Relaxed structures from a DFT study of the gas-phase oxidative addition CuCl + SiH2Cl2 → CuH(SiHCl2)Cl

They can include metastable forms and fragments. Learned potentials proposed many of the starting structures.

A free molecule (3 Cl, 1 Cu, 2 H and 1 Si atoms, triplet), relaxed in ωB97X-D3(BJ):
7
pbc="F F F"
Cu 0.383 1.069 -0.977
Cl -0.419 -0.373 -2.319
Cl -0.256 0.533 2.573
Si -0.277 -0.507 0.809
H -1.608 -1.115 0.637
Cl 1.171 -1.931 0.836
H 1.006 2.324 -1.559
